Relaxed surfaces of InPb5Cs6Br18 (P-1)

Miller indices refer to the conventional cell with roughly a = 11.6 Å, b = 14.1 Å, c = 16.4 Å, alpha = 71.3°, beta = 87.6°, gamma = 67.5°. A slab's termination, or an adsorbate's site, needn't be the most stable one. Unless it was free, the lattice is the bulk crystal's, which may come from another functional.

A (012) slab (72 Br, 24 Cs, 4 In and 20 Pb atoms), relaxed in r2SCAN+rVV10 with the first 72 atoms held:
120
Lattice="11.514 0 0 -1.4379 25.8871 0 0 0 34.1783" pbc="T T F"
Br 7.97 10.809 12.665
Br 6.176 4.41 13.028
Br -0.366 17.366 13.085
Br 1.783 22.597 13.098
In -0.382 10.455 13.177
In 5.375 10.455 13.177
Pb -1.101 23.398 13.177
Pb 4.656 23.398 13.177
Br 11.116 3.543 13.269
Br 4.574 16.499 13.326
Br 7.529 24.2 13.255
Br 2.78 10.1 13.688
Br 5.508 20.69 14.126
Cs 2.714 1.877 14.203
Br 10.764 7.581 14.241
Cs 8.149 1.653 14.352
Cs 8.642 14.078 14.616
Br 6.06 8.307 14.711
Cs 2.507 13.806 14.701
Br 9.929 21.003 14.919
Br 2.807 5.673 15.083
Br 5.635 12.039 15.395
Br -0.63 25.008 15.629
Br 7.911 17.459 15.725
Pb -0.075 5.234 15.767
Pb 5.688 5.359 15.76
Pb 5.016 18.238 15.777
Pb -0.731 18.291 15.834
Br 2.129 19.059 15.844
Br 10.829 11.51 16.015
Br 4.335 24.485 15.953
Br 8.568 4.9 16.479
Br 5.204 2.66 16.689
Br 0.1 15.569 16.741
Cs 7.379 22.627 16.915
Cs 1.509 22.404 17.026
Cs 3.102 8.96 17.153
Cs 8.747 8.737 17.263
Br 4.512 15.795 17.437
Br 0.845 2.817 17.49
Br 8.995 0.577 17.699
Br 0.276 6.879 18.225
Br 5.296 19.854 18.163
Br 2.482 12.305 18.334
Pb 5.342 13.073 18.345
Pb 0.361 0.118 18.418
Pb 6.124 0.243 18.411
Pb -0.405 13.126 18.401
Br 5.241 6.356 18.549
Br 8.214 13.905 18.453
Br -1.024 19.325 18.784
Br 1.804 25.691 19.095
Br 6.196 10.361 19.26
Cs 2.104 17.558 19.477
Br 10.065 23.057 19.467
Cs 7.483 17.286 19.562
Cs 9.415 3.824 19.826
Br 5.361 23.783 19.937
Cs 3.335 3.6 19.975
Br 10.617 10.673 20.052
Br 1.831 21.264 20.49
Br 6.447 1.934 20.91
Br 8.596 7.164 20.923
Br 0.037 14.865 20.853
Pb -0.045 7.966 21.002
Pb 5.712 7.966 21.002
In -0.764 20.909 21.002
In 4.993 20.909 21.002
Br 2.828 8.767 21.08
Br 4.977 13.998 21.094
Br 11.387 1.066 21.151
Br 8.155 20.555 21.513
Br 5.704 0.453 8.384
Cs 7.507 24.492 9.695
Br 5.491 18.301 9.838
Cs 1.8 24.123 9.795
Br 10.959 5.746 9.966
Br 2.169 16.239 10.105
Pb 5.774 2.426 10.374
Pb -0.002 3.04 10.527
Br 4.822 22.286 10.506
Br 10.134 21.999 10.572
Br 8.625 2.014 10.683
Pb 5.142 15.666 10.677
Br 2.871 3.48 10.833
Pb -0.573 15.71 10.771
Br 5.161 8.905 11.032
Br 0.682 0.024 11.502
Br 7.991 15.684 11.475
Cs 2.304 6.933 11.841
Cs 8.157 7.123 11.841
Br 4.708 12.698 11.868
Cs 2.738 19.359 11.93
Cs 8.072 19.357 12.081
Br -0.101 13.455 12.236
Br 5.298 0.364 12.256
Br 0.751 5.113 21.922
Br 4.713 17.909 21.942
Cs 8.053 12.007 22.097
Cs 1.873 12.005 22.248
Br -0.097 18.665 22.311
Cs 7.969 24.241 22.337
Cs 2.307 24.431 22.337
Br 5.367 5.453 22.676
Br 8.135 15.68 22.704
Br -0.55 22.459 23.146
Br 3.178 1.997 23.345
Pb 5.185 15.654 23.408
Br 8.939 3.463 23.495
Pb -0.531 15.698 23.501
Br 5.991 9.365 23.607
Pb 6.052 2.437 23.651
Br -0.21 9.078 23.672
Pb 0.275 3.051 23.804
Br 2.442 15.125 24.073
Br 5.166 25.618 24.212
Br 10.634 13.063 24.34
Cs 2.811 7.241 24.383
Cs 8.618 6.872 24.483
Br 0.345 5.023 25.794

A (-212) slab (108 Br, 36 Cs, 6 In and 30 Pb atoms), relaxed in r2SCAN+rVV10 with the first 64 atoms held:
180
Lattice="20.451 0 0 0.296 27.7774 0 0 0 28.5209" pbc="T T F"
Br 5.174 4.304 12.12
Br 19.052 22.614 12.059
Br 6.089 24.811 12.296
Br 14.873 10.481 12.353
Br 15.492 3.21 12.529
Br 7.954 1.126 12.646
Br 1.988 6.82 12.587
Br 1.911 12.678 12.589
Br 8.914 16.061 12.601
Br 15.639 17.087 12.617
Br 15.806 25.334 12.601
Br 1.992 26.545 12.607
Br 8.776 7.95 12.687
Br 1.376 19.571 12.684
Br 8.624 21.941 12.695
Br 1.661 2.835 13.642
Br 8.637 12.029 13.576
Br 15.49 21.333 13.629
Cs 18.499 18.91 13.936
Cs 4.695 0.335 13.98
Cs 11.753 9.568 14.037
Cs 1.603 23.209 14.126
Br 11.345 3.029 14.159
Cs 8.149 4.696 14.2
Br 18.53 12.436 14.228
Cs 15.163 13.832 14.229
Pb 10.507 14.227 14.348
Br 5.053 21.797 14.28
Pb 10.266 0.35 14.352
Pb 0.097 0.392 14.393
Pb 13.799 4.921 14.376
Pb 3.513 5.05 14.406
Pb 7.01 9.639 14.377
In 17.235 9.639 14.377
Pb 0.221 14.356 14.378
Pb 3.754 18.928 14.403
Pb 13.923 18.886 14.362
In 7.158 23.528 14.377
Pb 17.383 23.528 14.377
Cs 19.308 5.446 14.526
Br 15.941 6.841 14.527
Br 9.263 25.258 14.474
Cs 5.871 14.582 14.555
Br 2.675 16.249 14.596
Cs 12.713 23.846 14.628
Cs 2.267 9.709 14.718
Cs 15.972 0.368 14.818
Cs 9.325 18.943 14.775
Br 12.359 16.443 15.112
Br 19.277 25.722 15.126
Br 5.382 7.249 15.179
Br 18.832 2.191 16.138
Br 5.244 11.328 16.067
Br 6.066 18.151 16.108
Br 12.323 20.511 16.147
Br 5.691 25.114 16.06
Br 12.94 27.484 16.07
Br 5.105 3.217 16.153
Br 12.109 6.6 16.165
Br 12.032 12.458 16.168
Br 18.979 16.067 16.225
Br 18.961 21.722 16.153
Br 19.598 8.797 16.401
Br 8.227 22.245 16.459
Br 12.662 12.981 8.48
Br 9.228 15.177 8.639
Br 1.391 26.939 8.571
Br 15.842 10.327 8.676
Br 14.906 17.681 8.662
Br 15.105 4.405 8.813
Br 2.279 5.463 8.84
Br 1.542 13.604 8.821
Br 8.488 22.964 8.796
Br 16.149 24.058 8.834
Br 9.145 0.978 8.874
Br 8.086 8.648 8.866
Br 2.754 19.394 8.964
Br 15.286 0.375 9.539
Br 1.868 9.61 9.625
Br 8.458 19.106 9.617
In 3.599 25.807 9.834
Cs 9.242 11.94 9.998
Pb 16.921 2.753 10.132
In 14.103 11.609 10.069
Pb 17.008 16.594 10.138
Cs 15.11 20.922 10.145
Cs 1.424 2.266 10.179
Pb 7.129 2.374 10.18
Pb 0.4 7.092 10.185
Cs 4.996 7.345 10.218
Pb 10.151 7.342 10.246
Br 12.07 9.713 10.193
Pb 3.394 12.046 10.221
Pb 7.336 16.448 10.222
Pb 0.655 20.777 10.18
Pb 14.285 25.618 10.2
Br 4.761 0.693 10.302
Br 18.273 19.132 10.303
Pb 10.169 21.334 10.282
Cs 12.235 16.143 10.404
Cs 5.547 21.389 10.441
Cs 19.062 25.713 10.362
Cs 12.266 2.723 10.473
Br 9.095 4.65 10.617
Cs 19.117 11.994 10.553
Br 15.744 13.697 10.647
Br 2.287 23.01 10.631
Cs 15.842 7.29 10.794
Cs 9.251 25.769 10.773
Br 18.974 4.862 10.904
Br 5.532 14.122 10.888
Cs 2.444 16.378 10.87
Br 12.323 23.385 10.947
Br 19.498 15.712 12.044
Br 12.563 6.312 12.096
Br 19.038 8.698 12.141
Br 12.028 19.408 12.123
Br 12.302 27.245 12.147
Br 18.704 0.998 12.184
Br 12.171 13.079 12.241
Br 5.448 18.105 12.201
Br 5.058 10.23 12.27
Br 8.54 1.248 16.6
Br 8.792 15.257 16.63
Br 15.673 24.625 16.591
Br 8.875 9 16.662
Br 1.421 12.852 16.74
Br 1.927 19.775 16.665
Br 2.326 27.432 16.662
Br 15.03 3.588 16.793
Br 15.428 10.532 16.843
Br 15.635 18.286 16.767
Br 1.74 5.745 17.028
Cs 11.63 2.9 17.855
Br 8.571 5.102 17.856
Cs 18.54 12.091 17.888
Br 15.422 14.43 17.908
Br 2.016 23.609 17.904
Cs 4.996 21.263 17.972
Cs 15.245 7.151 18.122
Br 4.904 14.604 18.132
Cs 15.878 21.491 18.182
Br 12.03 24.06 18.163
Br 18.713 5.683 18.294
In 0.279 7.505 18.322
Br 2.593 9.041 18.28
Cs 1.737 16.507 18.259
Cs 8.772 25.838 18.273
Cs 8.955 12.118 18.351
In 10.456 21.39 18.415
Br 16.186 0.184 18.527
Pb 6.701 2.885 18.529
Pb 3.859 11.878 18.499
Cs 12.415 16.843 18.497
Br 9.206 18.713 18.517
Pb 4.177 25.647 18.479
Cs 2.235 2.58 18.629
Pb 17.516 2.717 18.597
Pb 10.695 7.225 18.568
Cs 5.933 7.618 18.642
Pb 13.556 12.163 18.583
Pb 17.531 16.509 18.612
Pb 6.806 16.882 18.561
Pb 20.479 21.398 18.562
Cs 19.666 26.152 18.576
Pb 13.713 26.343 18.556
Br 5.309 0.324 19.208
Br 12.136 9.648 19.231
Br 18.981 18.981 19.271
Br 4.731 18.267 19.841
Br 11.61 27.701 19.812
Br 18.601 23.037 19.904
Br 6.023 24.062 19.895
Br 4.921 4.495 19.993
Br 12.511 5.627 19.983
Br 6.027 10.914 20.017
Br 11.636 13.805 19.986
Br 19.363 14.864 19.964
Br 19.636 1.598 20.088
Br 20.137 8.363 20.589

A (01-1) slab (72 Br, 24 Cs, 4 In and 20 Pb atoms), relaxed in r2SCAN+rVV10 with the first 60 atoms held:
120
Lattice="11.514 0 0 5.4649 24.1051 0 0 0 33.31" pbc="T T F"
Br 4.568 7.364 12.514
Pb 10.873 19.737 12.487
Br 10.58 16.629 12.824
Br 13.733 19.552 13.233
Cs 7.475 4.969 13.428
Br 8.245 13.692 13.401
Br 5.386 17.113 13.48
Cs 2.04 5.063 13.68
Br 11.685 1.649 13.849
Br 4.53 2.465 13.877
In 5.083 14.109 13.863
In 10.84 14.109 13.863
Cs 8.126 23.156 14.046
Br 4.78 11.106 14.246
Br 13.435 14.527 14.324
Cs 14.205 23.25 14.298
Br 7.947 8.667 14.493
Br 11.1 11.59 14.902
Pb 10.807 8.482 15.239
Br 5.598 20.855 15.212
Pb 5.06 8.415 15.278
Br 10.019 20.012 15.337
Br 10.442 5.595 15.514
Br 2.165 8.187 16.024
Br 7.894 2.16 16.107
Cs 13.113 17.642 16.222
Br 10.155 15.116 16.303
Br 5.502 5.632 16.414
Cs 7.468 17.699 16.464
Pb 10.765 2.778 16.593
Pb 5.014 2.756 16.717
Cs 7.972 11.864 16.78
Br 5.451 14.493 16.903
Cs 14.107 11.884 17.064
Br 10.032 23.918 17.055
Br 2.133 3.344 17.176
Br 13.387 21.423 17.302
Br 11.116 0.01 17.637
Br 5.565 9.476 18.034
Br 9.977 8.747 18.095
Pb 10.503 21.164 18.065
Pb 16.26 21.164 18.065
Br 4.425 18.214 18.492
Br 7.619 20.906 18.827
Br 13.408 14.88 18.953
Cs 12.948 6.339 19.065
Br 10.974 18.41 19.075
Br 10.09 3.73 19.226
Cs 7.569 6.36 19.349
Pb 10.527 15.468 19.413
Pb 4.776 15.446 19.536
Cs 8.073 0.524 19.665
Br 10.039 12.591 19.715
Br 5.386 3.108 19.826
Cs 2.428 0.581 19.907
Br 7.647 16.064 20.022
Br 13.376 10.036 20.105
Br 5.099 12.629 20.615
Br 10.987 22.316 20.793
Pb 10.481 9.809 20.852
Pb 5.647 12.608 8.273
Br 5.98 0.112 8.444
Br 8.179 13.286 8.864
Br 11.072 10.045 8.979
Cs 8.763 21.946 9.1
Br 2.528 7.536 9.151
Br 11.231 19.141 9.619
Cs 13.711 21.661 9.554
Pb 11.146 7.355 9.665
Br 5.67 10.253 9.705
Br 4.642 18.752 9.686
Pb 5.365 7.06 9.809
Br 5.239 4.248 10.193
Br 4.586 13.938 10.456
Br 8.213 7.225 10.597
Br 2.53 0.907 10.661
Cs 7.622 16.347 10.75
Pb 5.426 1.413 10.934
Pb 11.123 1.69 11.091
Cs 13.656 16.488 11.059
Br 11.116 4.514 11.176
Cs 2.448 10.672 11.391
Br 11.436 13.299 11.415
Br 16.512 22.676 11.41
Cs 8.78 10.683 11.573
Br 8.285 1.685 11.824
Br 7.991 19.905 11.834
Br 11.187 22.63 12.109
Br 11.678 8.132 12.368
Pb 5.096 19.799 12.371
Pb 4.747 9.754 20.94
Br 15.623 21.271 21.034
Br 4.541 6.702 21.24
Br 7.611 9.727 21.565
Br 2.099 3.965 21.702
Br 10.446 6.98 21.724
Cs 7.389 19.025 21.909
Br 10.71 0.878 21.984
Cs 13.029 18.974 22.022
Br 10.977 15.711 22.214
In 10.499 3.879 22.275
In 4.715 4.001 22.346
Cs 13.346 12.988 22.252
Br 7.363 4.398 22.591
Cs 8.132 13.29 22.649
Br 3.839 16.09 22.565
Br 7.534 22.462 22.756
Br 4.685 1.537 23.186
Pb 16.182 22.587 23.454
Cs 1.837 7.615 23.611
Br 10.956 10.695 23.605
Pb 10.413 22.462 23.599
Br 4.272 10.186 23.798
Br 10.2 19.717 23.984
Br 13.314 22.283 24.036
Cs 6.896 7.521 24.171
Br 7.374 16.348 24.492
Br 4.729 19.436 24.485
Br 4.248 5.151 24.688
Pb 4.786 16.777 25.096

A (110) slab (36 Br, 12 Cs, 2 In and 10 Pb atoms), relaxed in r2SCAN+rVV10 with the first 20 atoms held:
60
Lattice="14.4297 0 0 4.5932 15.7813 0 0 0 26.0203" pbc="T T F"
Br 8.43 0.538 11.549
Pb 11.861 5.823 11.76
Pb 14.184 13.699 11.835
Br 15.392 10.837 11.915
Cs 9.689 14.743 12.517
Br 5.757 4.016 12.76
Cs 6.673 7.558 12.897
Br 8.779 10.889 12.973
Br 12.516 3.237 13.125
Br 16.626 14.946 13.133
Br 14.261 7.025 13.181
Pb 14.349 0.91 13.504
Pb 16.638 8.723 13.451
Cs 12.143 9.909 13.845
Br 4.633 10.449 13.786
Br 6.345 14.358 13.857
Br 2.392 2.776 14.009
Br 10 6.68 13.957
Cs 9.108 2.864 14.271
Br 12.818 13.408 14.464
Br 17.404 10.314 7.804
Pb 4.715 8.151 8.308
Pb 7.009 15.742 8.49
Br 5.183 5.153 8.749
Cs 14.434 8.796 9.209
Br 15.548 14.015 9.348
Br 13.472 5.14 9.417
Br 7.53 13.374 9.787
Cs 11.365 1.765 9.914
In 6.943 3.097 9.857
Br 6.544 9.58 9.903
Br 4.145 1.377 10.017
Br 0.306 0.563 10.131
Pb 9.372 10.797 10.253
Br 11.063 8.498 10.485
Br 11.731 12.404 10.566
Br 3.231 7.737 10.651
Br 9.336 4.648 10.786
Cs 4.065 12.455 10.779
Cs 2.244 4.36 10.894
Br 3.484 6.307 14.865
In 4.661 3.893 15.196
Br 5.845 1.174 15.33
Pb 6.96 11.714 15.399
Br 15.665 9.804 15.905
Cs 14.38 4.819 16.07
Br 13.771 1.009 16.225
Br 6.8 4.991 16.229
Cs 16.673 13.325 16.172
Br 7.684 9.045 16.265
Br 9.389 13.062 16.346
Pb 11.918 14.875 16.693
Br 9.779 0.317 16.839
Pb 9.927 6.654 16.816
Br 12.368 7.917 16.916
Cs 2.614 0.024 17.04
Br 11.024 4.124 17.037
Cs 4.39 8.764 17.351
Br 3.481 3.512 17.485
Br 5.338 12.346 17.685

A (10-1) slab (72 Br, 24 Cs, 4 In and 20 Pb atoms), relaxed in r2SCAN+rVV10 with the first 63 atoms held:
120
Lattice="14.1216 0 0 -4.4961 18.0442 0 0 0 34.6619" pbc="T T F"
Br 6.883 5.767 12.74
Cs 4.695 15.598 12.7
Br 10.941 7.483 13.022
Br 8.635 1.092 13.345
Br 3.903 8.081 13.327
Br 0.953 16.361 13.511
Cs 2.107 0.358 13.674
In 4.383 5.439 13.805
Br 10.349 11.7 13.822
Pb 9.195 14.461 13.805
Br 8.041 17.223 13.789
Cs 6.659 10.521 13.937
Br 3.316 12.562 14.1
Br 4.862 2.798 14.284
Br 0.13 9.787 14.266
Br 11.945 3.396 14.589
Br 1.882 5.111 14.871
Cs -0.426 13.325 14.91
Pb 6.605 0.396 15.345
Pb 11.438 9.343 15.32
Cs 9.106 5.375 15.691
Br 6.975 13.755 15.693
Br -3.196 15.326 16.077
Br 5.349 6.135 16.194
Br 3.776 16.328 16.41
Br 8.812 8.931 16.471
Br 0.769 1.511 16.838
Pb -0.407 4.257 16.843
Br -1.603 6.994 16.834
Pb 4.261 13.287 16.829
Cs 11.177 0.356 16.921
Cs 2.149 8.171 16.86
Br 7.844 2.355 17.211
Br 4.896 10.521 17.319
Br -0.005 17.726 17.343
Br -2.23 11.22 17.62
Br 1.502 12.841 18.008
Cs 4.151 3.237 18.084
In 6.574 8.159 18.382
Pb -2.735 17.181 18.382
Cs 8.997 13.081 18.68
Br 11.646 3.478 18.755
Br 1.256 5.099 19.144
Br 8.251 5.797 19.445
Br 8.657 16.636 19.421
Br 5.304 13.963 19.553
Cs 1.971 15.962 19.843
Pb 8.887 3.031 19.935
Cs 10.999 8.147 19.904
Br 0.629 9.325 19.93
Pb -0.567 12.061 19.921
Br -1.743 14.807 19.926
Br 4.335 7.387 20.293
Br 4.875 18.035 20.354
Br 7.798 10.183 20.57
Br 2.222 0.992 20.686
Br 6.173 2.563 21.071
Cs 4.042 10.943 21.073
Pb 1.71 6.975 21.444
Pb 6.543 15.922 21.419
Cs -0.547 2.993 21.853
Br 11.266 11.207 21.893
Br 1.202 12.922 22.175
Br 7.358 5.541 8.558
Br 10.012 12.833 8.75
Br 11.507 7.199 9.001
In 2.212 2.819 9.325
Pb 7.432 11.878 9.289
Cs 9.458 16.398 9.644
Cs 4.837 7.656 9.839
Br 2.681 16.671 9.914
Br 6.275 17.721 10.076
Br 1.158 8.593 10.204
Br 3.582 0.49 10.282
Pb 9.27 6.504 10.461
Br 4.627 11.141 10.542
Cs 6.822 2.518 10.601
Br 10.344 3.811 10.679
Br 8.244 9.609 10.672
Cs -2.171 10.34 10.722
Pb 0.263 15.758 10.782
Br 0.097 1.982 11.073
Br 0.564 12.78 11.239
Br 3.377 4.709 11.39
Br 7.408 13.656 11.473
Cs -0.426 5.671 11.794
Pb 11.395 1.496 12.123
Pb 2.188 10.466 12.077
Br -2.605 15.154 12.174
Br 8.18 13.412 22.44
Br -1.149 6.565 22.63
Br 9.849 3.93 22.678
Br 2.802 4.547 22.754
Cs 6.487 5.832 22.837
In 8.844 10.747 22.934
Pb 4.073 1.814 23.019
Cs -3.061 15.906 23.039
Br 0.634 17.057 23.079
Br 9.362 8.144 23.313
Br 4.403 15.348 23.39
Br 12.077 0.063 23.453
Cs 8.315 0.885 23.751
Br 6.095 10.22 23.907
Br 2.318 8.743 23.958
Pb 1.501 14.499 24.535
Cs -0.844 10.472 24.742
Pb 11.261 5.939 24.765
Br 1.61 1.105 24.94
Br 5.686 2.901 25.1
Br 9.505 11.388 25.338
Br 12.725 3.573 25.448
Br -1.091 13.948 25.368
Cs 6.491 13.478 25.598
Pb 4.24 9.408 25.873
Br 2.882 12.264 25.91
Pb 13.238 0.449 25.972
Cs 1.789 5.178 26.015
Br 5.047 6.766 26.099
Br 9.198 15.773 26.207
Br -1.122 7.368 26.491

A (100) slab (36 Br, 12 Cs, 2 In and 10 Pb atoms), relaxed in r2SCAN+rVV10 with the first 24 atoms held:
60
Lattice="14.1216 0 0 5.243 15.5775 0 0 0 28.1747" pbc="T T F"
Br 7.996 3.984 12.164
Pb 7.004 6.812 12.309
In 9.626 14.601 12.309
Br 6.012 9.64 12.454
Cs 11.71 4.967 12.775
Br 4.274 5.761 12.83
Br 10.941 1.137 12.876
Br 7.125 13.709 12.979
Br 13.087 10.104 13.253
Br 3.903 1.442 13.474
Cs 14.349 13.441 13.798
Pb 2.161 4.009 14.027
Pb 4.836 11.859 14.072
Br 14.614 6.344 14.406
Cs 9.394 10.305 14.477
Br 10.592 13.76 14.65
Br 14.252 2.271 15.236
Br 16.889 10.105 15.162
Br 7.465 6.959 15.264
Cs 6.659 3.057 15.402
Br 17.762 14.079 15.673
Pb 11.438 1.292 15.829
Pb 14.13 9.05 15.854
Br 10.349 4.079 16.001
Br 7.599 3.304 8.3
Br 11.516 3.154 9.637
Br 8.535 15.386 10.047
Pb 9.071 2.033 10.23
Cs 4.702 2.995 10.321
Br 13.518 7.381 10.384
Pb 11.851 9.54 10.746
Cs 13.923 0.413 11.106
Br 10.137 12.137 11.341
Br 15.221 3.765 11.49
Br 12.049 15.559 11.67
Br 9.84 7.9 11.854
Cs 16.476 8.717 11.885
Br 17.259 12.434 11.874
Br 8.828 0.312 16.413
Br 11.361 7.893 16.377
Cs 7.314 14.802 16.395
Br 6.229 11.128 16.802
Br 13.388 11.645 16.963
Br 3.025 4.747 17.243
Cs 4.767 7.917 17.507
Cs 13.544 5.074 17.605
In 11.693 14.112 17.595
Pb 9.29 6.329 17.852
Br 4.657 1.272 17.968
Br 9.554 12.252 18.207
Cs 16.727 12.061 18.371
Br 15.086 8.328 18.472
Br 6.658 4.689 18.749
Br 8.165 8.607 19.149
Pb 4.249 3.549 19.393
Br 5.518 13.99 19.446
Cs 11.648 9.592 19.529
Pb 6.837 11.479 19.57
Br 11.123 6.008 19.967
Br 4.537 9.999 20.372

A (120) slab (72 Br, 24 Cs, 4 In and 20 Pb atoms), relaxed in r2SCAN+rVV10 with the first 38 atoms held:
120
Lattice="16.4362 0 0 -3.5603 21.6675 0 0 0 29.4782" pbc="T T F"
Br 14.492 1.082 12.336
Br 6.226 1.155 12.351
Pb 4.598 6.98 13.383
Pb 12.892 7.018 13.423
In 0.708 14.187 13.433
Pb 8.926 14.187 13.433
Pb 4.961 21.357 13.443
Pb -3.182 21.395 13.483
Br 6.921 5.625 14.53
Br 15.187 5.552 14.515
Br 7.295 19.889 14.611
Br 3.079 12.796 14.739
Br 11.227 12.777 14.739
Br -0.698 20.001 14.804
Br 9.462 2.153 14.882
Br 2.876 5.035 14.856
Br 7.167 12.24 14.873
Br 11.526 19.437 14.934
Br 13.75 9.413 14.966
Br 1.432 16.869 15.067
Cs 5.089 17.031 15.136
Cs 8.443 8.877 15.195
Cs 0.88 9.919 15.208
Cs 12.831 16.069 15.22
Cs 4.186 1.701 15.344
Cs 13.01 2.736 15.272
Br 11.211 6.168 15.621
Br 0.273 1.666 15.719
Br 4.568 8.874 15.698
Br -1.16 13.178 15.672
Br 8.876 16.105 15.719
Br 3.084 20.308 15.747
Pb 8.801 4.48 16.617
Pb 0.576 4.489 16.697
Pb 4.873 11.677 16.718
In 0.944 18.917 16.707
Pb 9.162 18.917 16.707
Pb 13.084 11.686 16.798
Br 2.642 3.65 8.34
Br 7.009 2.736 8.54
Br 11.281 10.172 8.6
Br -1.337 10.494 8.62
Br 5.671 14.012 8.643
Br -0.807 17.141 8.577
Cs 13.213 7.057 8.694
Br 0.673 7.245 8.698
Br 12.868 14.051 8.724
Br 10.074 21.402 8.685
Cs 0.739 0.581 8.809
Cs 4.212 7.108 8.783
Cs 9.2 14.686 8.832
Cs 0.197 13.711 8.925
Cs 4.374 20.997 8.928
Br 0.745 21.098 8.901
Br 14.953 3.618 8.968
Br 2.628 10.627 9.039
Br 7.322 17.876 8.991
Br 9.556 6.543 9.16
Pb 4.571 2.154 9.889
Pb 13.23 16.594 9.895
Pb 9.118 9.175 10.009
Pb 5.057 16.406 9.965
Pb 12.934 2.053 10.088
In 0.532 9.458 10.113
Br 10.275 0.58 11.326
Br 8.886 12.188 11.31
Br 2.54 15.142 11.279
Br -3.124 19.507 11.272
Br 4.759 4.888 11.421
Cs 0.849 4.863 11.466
Cs 12.922 11.662 11.505
Cs 8.491 4.047 11.565
Br 14.957 8.169 11.584
Cs 4.887 12.065 11.627
Cs 0.58 18.598 11.594
Cs 9.347 19.367 11.611
Br 6.382 8.668 11.808
Br 0.24 11.526 11.937
Br 4.242 18.922 11.939
Br 12.19 4.57 11.964
Br -1.761 15.46 12.031
Br 10.719 15.972 11.96
Br 2.196 1.522 12.119
Br 2.214 8.321 12.077
Br 6.498 15.502 12.25
Br 10.671 8.796 12.374
Br -1.341 17.446 17.701
Cs 9.166 0.155 17.827
Cs 4.724 6.09 17.801
Cs 1.286 14.574 17.814
Br 13.004 0.144 17.906
Br 6.558 2.843 17.914
Br 5.069 14.595 17.888
Br 10.654 10.037 17.97
Cs 8.83 13.44 18.032
Cs 13.325 7.337 18.081
Br 0.898 7.41 18.068
Cs -3.313 20.689 18.052
Br 0.279 21.007 18.3
Br 6.537 18.397 18.359
Br 10.699 3.331 18.515
Br 14.575 3.999 18.453
Br 8.142 6.849 18.469
Br 2.318 11.149 18.545
Br 12.405 14.173 18.475
Br 2.602 3.294 18.582
Br 11.128 17.806 18.625
Br 2.431 17.887 18.644
Br 6.788 10.549 18.709
Br -1.556 10.47 19.122
In 4.641 1.754 19.897
Pb 13.628 16.253 19.892
Pb 13.299 2.027 19.995
Pb 0.789 9.413 19.999
Pb 5.353 16.458 19.974
Pb 9.178 8.902 20.076
Br -0.745 14.636 20.707
Br 7.682 15.417 20.838
Br 15.672 0.986 20.851
Br 11.321 7.42 20.973

A (10-2) slab (72 Br, 24 Cs, 4 In and 20 Pb atoms), relaxed in r2SCAN+rVV10 with the first 41 atoms held:
120
Lattice="14.1216 0 0 -0.1135 25.2043 0 0 0 29.2009" pbc="T T F"
Pb 9.617 0.018 12.452
Pb 2.621 4.21 12.486
Pb 9.747 8.402 12.519
Pb 2.57 12.625 12.492
In 9.626 16.812 12.486
Pb 2.559 21 12.48
Br 13.878 12.594 13.636
Br 7.125 16.894 13.598
Br 6.858 0.03 13.714
Br 14.013 4.08 13.651
Br 7.033 8.379 13.747
Br -0.066 21.033 13.701
Br 10.105 14.525 13.891
Br 10.139 22.823 13.914
Br 3.013 23.583 13.941
Br 10.232 5.722 14.013
Br 3.082 6.775 13.959
Br 3.067 15.193 13.958
Cs 7.35 12.03 14.208
Cs 0.232 0.498 14.252
Cs 7.327 3.605 14.29
Cs 0.313 9.063 14.32
Cs 0.227 17.438 14.266
Cs 7.392 20.467 14.34
Br 10.592 18.328 14.458
Br 10.66 1.637 14.745
Br 3.659 10.973 14.744
Br 3.64 19.36 14.743
Br 3.613 2.559 14.787
Br 10.692 10.069 14.797
Pb 4.836 16.813 15.745
Pb 4.79 -0.001 15.779
Pb 11.9 4.14 15.773
Pb 4.813 8.406 15.762
Pb 11.848 12.672 15.752
In 11.817 21.008 15.762
Br 13.055 6.743 16.727
Br 6.012 14.253 16.738
Br 5.967 5.839 16.78
Br 13.087 15.175 16.779
Br 5.872 22.656 16.781
Br 13.418 11.039 8.161
Br 6.492 18.027 8.234
Br 13.606 2.82 8.344
Br 12.565 19.22 8.425
Br 6.168 1.558 8.486
Pb 0.337 8.731 9.208
Pb 0.391 0.428 9.28
Pb 7.316 3.906 9.26
Pb 13.991 17.072 9.307
Pb 7.496 20.34 9.267
In 7.506 12.795 9.39
Br 1.664 6 10.339
Br 8.654 6.789 10.313
Br 1.536 22.709 10.31
Br 1.435 14.399 10.409
Br 8.762 15.394 10.437
Br 8.526 23.283 10.395
Cs 11.949 12.94 10.747
Cs 12.055 4.857 10.796
Cs 4.912 24.318 10.772
Cs 5.007 7.89 10.923
Cs 4.704 16.455 10.889
Cs 12.024 21.734 10.882
Br 2.084 9.986 11.013
Br 1.642 18.448 10.97
Br 9.089 2.791 11.076
Br 8.931 10.957 11.116
Br 12.44 0.17 11.193
Br 2.179 1.46 11.161
Br 9.3 19.214 11.186
Br 5.46 20.544 11.171
Br 5.458 4.371 11.326
Br 12.537 8.529 11.257
Br 5.349 12.818 11.285
Br 12.241 16.528 11.507
Br 12.926 23.707 17.129
Cs 2.108 21.603 17.236
Cs 9.246 24.614 17.221
Cs 9.357 7.714 17.278
Cs 2.224 13.139 17.252
Cs 9.279 16.442 17.32
Br 13.633 2.326 17.416
Cs 2.322 4.657 17.384
Br 2.345 0.004 17.543
Br 2.457 8.502 17.495
Br 9.544 12.732 17.538
Br 2.545 16.788 17.478
Br 9.329 20.817 17.513
Br 6.443 1.556 17.648
Br 6.486 9.868 17.679
Br 13.346 11.176 17.703
Br 9.779 4.107 17.776
Br 13.412 19.487 17.838
Br 6.215 18.257 17.88
Pb 6.835 12.63 19.015
In 14.08 0.129 19.099
Pb 6.911 4.35 19.111
Pb 13.825 8.254 19.071
Pb 13.921 16.797 19.066
Pb 6.694 21.2 19.137
Br 11.655 0.354 20.118
Cs 11.508 21.841 20.107
Br 4.261 12.45 20.178
Br 4.398 4.204 20.329
Br 11.393 7.724 20.297
Br 11.377 16.795 20.254
Br 4.115 21.503 20.261
Cs 12.286 4.056 20.41
Br 7.692 6.704 20.428
Cs 4.431 7.952 20.361
Cs 11.633 13.266 20.353
Cs 4.45 16.056 20.38
Br 0.68 23.226 20.406
Br 7.843 23.469 20.389
Cs 4.294 25.174 20.438
Br 1.052 6.214 20.454
Br 0.883 14.509 20.492
Br 7.839 14.858 20.496
Br 1.142 1.847 20.671
